Relaxed structures from a DFT study of CHCHCCHCHC adsorbed on Ru(10-11)

They can include metastable forms and reference structures, such as a clean host or a free molecule. Learned potentials proposed many of the starting structures, and made any amorphous part.

A slab (C6H4Ru56), relaxed in rev-vdW-DF2 with the first 28 atoms held:
66
Lattice="9.7555 0 0 -4.8777 9.4871 0 0 0 22.5" pbc="T T F"
Ru 3.493 0 6
Ru 8.371 1.355 6
Ru 3.493 2.711 6
Ru -1.385 4.066 6
Ru 3.493 5.421 6
Ru -1.385 6.777 6
Ru 3.493 8.132 6
Ru 0.866 0 6.343
Ru 5.743 1.355 6.343
Ru 0.866 2.711 6.343
Ru 5.744 4.066 6.343
Ru 0.866 5.421 6.343
Ru 5.744 6.777 6.343
Ru 0.866 8.132 6.343
Ru 7.241 0 8.058
Ru 2.363 1.355 8.058
Ru 7.241 2.711 8.058
Ru 2.363 4.066 8.058
Ru -2.515 5.421 8.058
Ru 2.363 6.777 8.058
Ru -2.515 8.132 8.058
Ru 4.614 0 8.401
Ru -0.264 1.355 8.401
Ru 4.614 2.711 8.401
Ru -0.264 4.066 8.401
Ru 4.614 5.421 8.401
Ru -0.264 6.777 8.401
Ru 4.614 8.132 8.401
Ru 6.079 1.355 10.136
Ru 1.226 2.725 10.132
Ru 1.215 5.432 10.15
Ru 6.114 6.773 10.134
Ru 1.208 8.139 10.138
Ru 1.233 0.009 10.159
Ru 6.081 4.058 10.152
Ru 8.344 0.007 10.447
Ru 3.456 1.357 10.493
Ru 8.351 2.714 10.496
Ru 3.472 4.072 10.493
Ru -1.404 5.404 10.483
Ru 3.495 6.78 10.485
Ru -1.417 8.149 10.491
Ru 4.993 0.002 12.148
Ru 4.981 2.67 12.142
Ru 0.133 4.089 12.145
Ru 0.149 6.802 12.14
Ru 0.12 1.391 12.174
Ru 5.016 5.411 12.168
Ru 4.99 8.109 12.151
Ru 2.352 2.769 12.43
Ru 7.23 4.011 12.448
Ru 2.336 5.441 12.413
Ru 2.373 0.039 12.545
Ru 7.219 1.366 12.457
Ru -2.454 6.754 12.47
Ru 2.358 8.14 12.476
C 8.696 0.07 13.304
C 6.151 5.523 13.881
C -3.788 7.999 13.927
C -0.09 0.617 14.24
H 6.454 4.63 14.486
C -3.303 6.782 14.504
C -3.734 9.341 14.46
H -0.34 1.427 14.934
H 1.76 0.096 15.338
H -2.713 6.816 15.431

A slab (C6H4Ru56), relaxed in rev-vdW-DF2 with the first 28 atoms held:
66
Lattice="9.7555 0 0 -4.8777 9.4871 0 0 0 22.5" pbc="T T F"
Ru 3.493 0 6
Ru 8.371 1.355 6
Ru 3.493 2.711 6
Ru -1.385 4.066 6
Ru 3.493 5.421 6
Ru -1.385 6.777 6
Ru 3.493 8.132 6
Ru 0.866 0 6.343
Ru 5.743 1.355 6.343
Ru 0.866 2.711 6.343
Ru 5.744 4.066 6.343
Ru 0.866 5.421 6.343
Ru 5.744 6.777 6.343
Ru 0.866 8.132 6.343
Ru 7.241 0 8.058
Ru 2.363 1.355 8.058
Ru 7.241 2.711 8.058
Ru 2.363 4.066 8.058
Ru -2.515 5.421 8.058
Ru 2.363 6.777 8.058
Ru -2.515 8.132 8.058
Ru 4.614 0 8.401
Ru -0.264 1.355 8.401
Ru 4.614 2.711 8.401
Ru -0.264 4.066 8.401
Ru 4.614 5.421 8.401
Ru -0.264 6.777 8.401
Ru 4.614 8.132 8.401
Ru 6.087 1.361 10.137
Ru 1.228 2.723 10.147
Ru 6.099 4.064 10.102
Ru -3.658 9.484 10.138
Ru 1.225 5.421 10.152
Ru 6.107 6.774 10.157
Ru 1.216 8.139 10.156
Ru 8.353 0.017 10.493
Ru 3.458 1.353 10.483
Ru -1.391 2.717 10.461
Ru 3.474 4.084 10.469
Ru -1.407 5.42 10.485
Ru 3.493 6.781 10.49
Ru -1.404 8.133 10.488
Ru 5.015 0.012 12.144
Ru 4.998 2.708 12.128
Ru 0.161 6.81 12.133
Ru 0.125 1.363 12.177
Ru 5.002 5.452 12.184
Ru 4.986 8.16 12.152
Ru 0.127 4.077 12.297
Ru 2.337 0.052 12.416
Ru 2.397 2.729 12.427
Ru 2.371 5.443 12.427
Ru 2.335 8.142 12.42
Ru 7.24 1.327 12.514
Ru 7.177 3.973 12.461
Ru -2.473 6.847 12.506
C -1.125 2.672 13.353
C -1.99 5.21 13.94
C 5.633 6.41 13.903
C -0.363 3.416 14.336
C -0.653 4.816 14.391
H 4.971 7.115 14.444
C -2.891 6.113 14.573
H 0.418 2.97 14.96
H -0.053 5.47 15.036
H -2.611 6.636 15.498

A slab (C6H4Ru56), relaxed in rev-vdW-DF2 with the first 28 atoms held:
66
Lattice="9.7555 0 0 -4.8777 9.4871 0 0 0 22.5" pbc="T T F"
Ru 3.493 0 6
Ru 8.371 1.355 6
Ru 3.493 2.711 6
Ru -1.385 4.066 6
Ru 3.493 5.421 6
Ru -1.385 6.777 6
Ru 3.493 8.132 6
Ru 0.866 0 6.343
Ru 5.743 1.355 6.343
Ru 0.866 2.711 6.343
Ru 5.744 4.066 6.343
Ru 0.866 5.421 6.343
Ru 5.744 6.777 6.343
Ru 0.866 8.132 6.343
Ru 7.241 0 8.058
Ru 2.363 1.355 8.058
Ru 7.241 2.711 8.058
Ru 2.363 4.066 8.058
Ru -2.515 5.421 8.058
Ru 2.363 6.777 8.058
Ru -2.515 8.132 8.058
Ru 4.614 0 8.401
Ru -0.264 1.355 8.401
Ru 4.614 2.711 8.401
Ru -0.264 4.066 8.401
Ru 4.614 5.421 8.401
Ru -0.264 6.777 8.401
Ru 4.614 8.132 8.401
Ru 1.22 0 10.143
Ru 1.218 2.723 10.135
Ru 1.247 5.417 10.113
Ru 6.117 6.776 10.118
Ru 6.104 1.365 10.171
Ru 6.094 4.071 10.162
Ru 1.232 8.116 10.168
Ru 8.334 0 10.468
Ru 3.488 1.361 10.477
Ru 8.345 2.728 10.487
Ru 3.474 4.076 10.489
Ru -1.402 5.431 10.489
Ru 3.497 6.768 10.463
Ru -1.404 8.152 10.462
Ru 0.152 1.362 12.149
Ru 4.987 2.744 12.148
Ru 0.131 4.071 12.131
Ru 5.014 5.441 12.143
Ru 4.965 0.013 12.181
Ru 0.095 6.753 12.184
Ru 4.991 8.155 12.206
Ru 2.345 0.046 12.425
Ru 2.33 2.738 12.418
Ru 7.208 4.085 12.431
Ru 2.331 5.438 12.417
Ru -2.541 6.802 12.463
Ru 2.361 8.106 12.549
Ru 7.272 1.433 12.565
C 3.818 9.378 13.345
C -0.829 7.83 13.64
C 1.286 9.088 14.036
H -1.786 7.534 14.21
C -0.096 8.853 14.333
C 8.288 0.719 14.443
C 6.887 0.688 14.678
H 8.969 1.354 15.015
H -0.585 9.442 15.125
H 6.415 1.322 15.436

A slab (C6H4Ru56), relaxed in rev-vdW-DF2 with the first 28 atoms held:
66
Lattice="9.7555 0 0 -4.8777 9.4871 0 0 0 22.5" pbc="T T F"
Ru 3.493 0 6
Ru 8.371 1.355 6
Ru 3.493 2.711 6
Ru -1.385 4.066 6
Ru 3.493 5.421 6
Ru -1.385 6.777 6
Ru 3.493 8.132 6
Ru 0.866 0 6.343
Ru 5.743 1.355 6.343
Ru 0.866 2.711 6.343
Ru 5.744 4.066 6.343
Ru 0.866 5.421 6.343
Ru 5.744 6.777 6.343
Ru 0.866 8.132 6.343
Ru 7.241 0 8.058
Ru 2.363 1.355 8.058
Ru 7.241 2.711 8.058
Ru 2.363 4.066 8.058
Ru -2.515 5.421 8.058
Ru 2.363 6.777 8.058
Ru -2.515 8.132 8.058
Ru 4.614 0 8.401
Ru -0.264 1.355 8.401
Ru 4.614 2.711 8.401
Ru -0.264 4.066 8.401
Ru 4.614 5.421 8.401
Ru -0.264 6.777 8.401
Ru 4.614 8.132 8.401
Ru 1.208 0.004 10.15
Ru 6.091 1.362 10.144
Ru 1.242 2.712 10.123
Ru 6.117 4.06 10.145
Ru 1.228 5.426 10.137
Ru 6.107 6.788 10.17
Ru 1.203 8.139 10.152
Ru 8.353 0.006 10.498
Ru 3.473 1.361 10.497
Ru 8.361 2.698 10.454
Ru 3.499 4.076 10.504
Ru -1.397 5.431 10.482
Ru 3.472 6.774 10.485
Ru -1.411 8.141 10.488
Ru 0.118 1.373 12.138
Ru 0.148 4.062 12.139
Ru 5.009 0.005 12.151
Ru 4.999 2.714 12.229
Ru 4.99 5.439 12.172
Ru 0.128 6.789 12.179
Ru 4.986 8.164 12.16
Ru 2.322 0.028 12.424
Ru 7.242 1.324 12.419
Ru 2.344 2.677 12.419
Ru 2.356 8.175 12.418
Ru 7.328 4.023 12.523
Ru 2.372 5.443 12.453
Ru -2.526 6.861 12.523
C 5.616 4.022 13.598
C 0.511 5.316 13.724
C -1.973 5.455 13.991
C -0.648 5.96 14.278
C 5.394 5.188 14.385
H 1.434 5.356 14.386
C 6.593 5.995 14.586
H 4.5 5.348 14.994
H -0.531 6.663 15.117
H -3.141 6.771 15.359

A slab (C6H4Ru56), relaxed in rev-vdW-DF2 with the first 28 atoms held:
66
Lattice="9.7555 0 0 -4.8777 9.4871 0 0 0 22.5" pbc="T T F"
Ru 3.493 0 6
Ru 8.371 1.355 6
Ru 3.493 2.711 6
Ru -1.385 4.066 6
Ru 3.493 5.421 6
Ru -1.385 6.777 6
Ru 3.493 8.132 6
Ru 0.866 0 6.343
Ru 5.743 1.355 6.343
Ru 0.866 2.711 6.343
Ru 5.744 4.066 6.343
Ru 0.866 5.421 6.343
Ru 5.744 6.777 6.343
Ru 0.866 8.132 6.343
Ru 7.241 0 8.058
Ru 2.363 1.355 8.058
Ru 7.241 2.711 8.058
Ru 2.363 4.066 8.058
Ru -2.515 5.421 8.058
Ru 2.363 6.777 8.058
Ru -2.515 8.132 8.058
Ru 4.614 0 8.401
Ru -0.264 1.355 8.401
Ru 4.614 2.711 8.401
Ru -0.264 4.066 8.401
Ru 4.614 5.421 8.401
Ru -0.264 6.777 8.401
Ru 4.614 8.132 8.401
Ru 6.105 1.365 10.121
Ru 6.086 4.066 10.14
Ru 6.099 6.782 10.133
Ru 1.214 8.143 10.135
Ru -3.636 9.483 10.131
Ru 1.233 2.699 10.161
Ru 1.211 5.436 10.162
Ru 3.498 1.331 10.43
Ru 8.356 0.02 10.476
Ru -1.395 2.724 10.508
Ru 3.455 4.08 10.47
Ru -1.4 5.397 10.5
Ru 3.469 6.797 10.488
Ru -1.405 8.124 10.476
Ru 5.002 0.017 12.117
Ru 4.975 2.702 12.132
Ru 5.01 5.433 12.133
Ru 0.096 6.816 12.141
Ru 0.115 4.098 12.227
Ru 5.02 8.161 12.218
Ru 0.144 1.352 12.283
Ru 2.394 0.031 12.424
Ru 7.166 4.1 12.42
Ru -2.554 6.801 12.419
Ru 2.361 8.078 12.444
Ru 7.209 1.377 12.535
Ru 2.412 2.728 12.489
Ru 2.389 5.466 12.457
C 3.725 9.41 13.327
C -0.394 2.472 13.913
C 1.577 3.946 13.885
C 7.941 0.562 14.444
C 0.285 3.619 14.412
H 2.103 4.781 14.445
C 8.158 1.964 14.552
H 7.262 0.04 15.124
H -0.157 4.211 15.227
H 7.637 2.544 15.323
